Relaxed crystal structures

AuGaTiS4 (P63mc), relaxed in r2SCAN+rVV10:
{"group": "P6_3mc", "cell": {"a": 3.564, "c": 25.522}, "sites": [["Au", "2a", 0, 0, 0], ["Ga", "2b", "1/3", "2/3", 0.1428], ["Ti", "2b", "1/3", "2/3", 0.8543], ["S", "2a", 0, 0, 0.1839], ["S", "2a", 0, 0, 0.4098], ["S", "2b", "1/3", "2/3", 0.0562], ["S", "2b", "1/3", "2/3", 0.3034]]}

AuGaTiS4 (C2/m), relaxed in r2SCAN+rVV10:
{"group": "C2/m", "cell": {"a": 11.71, "b": 7.171, "c": 7.154, "beta": 88.67}, "sites": [["Ti", "4g", 0, 0.2563, 0], ["Au", "4h", 0, 0.2858, 0.5], ["Ga", "4i", 0.291, 0, 0.1675], ["S", "4i", 0.0988, 0, 0.1623], ["S", "4i", 0.1208, 0.5, 0.1278], ["S", "8j", 0.3658, 0.2656, 0.2735]]}

AuGaTiS4 (P21/c), relaxed in r2SCAN+rVV10:
{"group": "P2_1/c", "cell": {"a": 15.5, "b": 6.641, "c": 5.988, "beta": 91.39}, "sites": [["Au", "4e", 0.1386, 0.2492, 0.2588], ["Ga", "4e", 0.1376, 0.7498, 0.5087], ["Ti", "4e", 0.4999, 0.6339, 0.7504], ["S", "4e", 0.0622, 0.5531, 0.2539], ["S", "4e", 0.2135, 0.5565, 0.7637], ["S", "4e", 0.4085, 0.1288, 0.0734], ["S", "4e", 0.4082, 0.628, 0.0761]]}

AuGaTiS4 (P21/c), relaxed in r2SCAN+rVV10:
{"group": "P2_1/c", "cell": {"a": 29.872, "b": 6.645, "c": 5.987, "beta": 90.61}, "sites": [["Au", "4e", 0.0722, 0.2501, 0.2538], ["Ga", "4e", 0.0722, 0.75, 0.5038], ["S", "4e", 0.0327, 0.5553, 0.2517], ["S", "4e", 0.1115, 0.5552, 0.7559], ["Au", "4e", 0.2161, 0.7492, 0.7614], ["Ga", "4e", 0.2157, 0.2498, 0.0114], ["S", "4e", 0.1765, 0.0531, 0.7592], ["S", "4e", 0.2549, 0.0563, 0.2638], ["Ti", "4e", 0.4034, 0.1334, 0.2399], ["Ti", "4e", 0.4035, 0.6336, 0.2394], ["S", "4e", 0.3558, 0.1281, 0.5687], ["S", "4e", 0.3559, 0.6285, 0.5664], ["S", "4e", 0.4508, 0.1278, 0.9116], ["S", "4e", 0.4509, 0.6274, 0.9111]]}

AuGaTiS4 (Imma), relaxed in r2SCAN+rVV10:
{"group": "Imma", "cell": {"a": 7.024, "b": 7.054, "c": 11.156}, "sites": [["Au", "4a", 0, 0, 0], ["Ga", "4e", 0, 0.25, 0.6015], ["Ti", "4c", 0.25, 0.25, 0.25], ["S", "8h", 0, 0.0047, 0.2689], ["S", "8i", 0.2361, 0.25, 0.0258]]}

AuGaHfS4 (Imma), relaxed in r2SCAN+rVV10:
{"group": "Imma", "cell": {"a": 7.222, "b": 7.25, "c": 11.125}, "sites": [["Au", "4c", 0.25, 0.25, 0.25], ["Ga", "4e", 0, 0.25, 0.6542], ["Hf", "4a", 0, 0, 0], ["S", "8h", 0, 0.0163, 0.2319], ["S", "8i", 0.2477, 0.25, 0.9791]]}

AuGaTiS4 (P-1), relaxed in r2SCAN+rVV10:
{"group": "P-1", "cell": {"a": 11.681, "b": 6.203, "c": 5.834, "alpha": 63.75, "beta": 90.2, "gamma": 117.93}, "sites": [["Au", "1a", 0, 0, 0], ["Au", "1b", 0, 0, 0.5], ["Ga", "2i", 0.2729, -0.0125, 0.2578], ["Ti", "2i", 0.2525, -0.0112, 0.7569], ["S", "2i", 0.0862, 0.7047, 0.156], ["S", "2i", 0.4287, 0.2343, 0.8754], ["S", "2i", 0.2332, 0.2798, 0.3529], ["S", "2i", 0.3018, 0.7325, 0.6449]]}
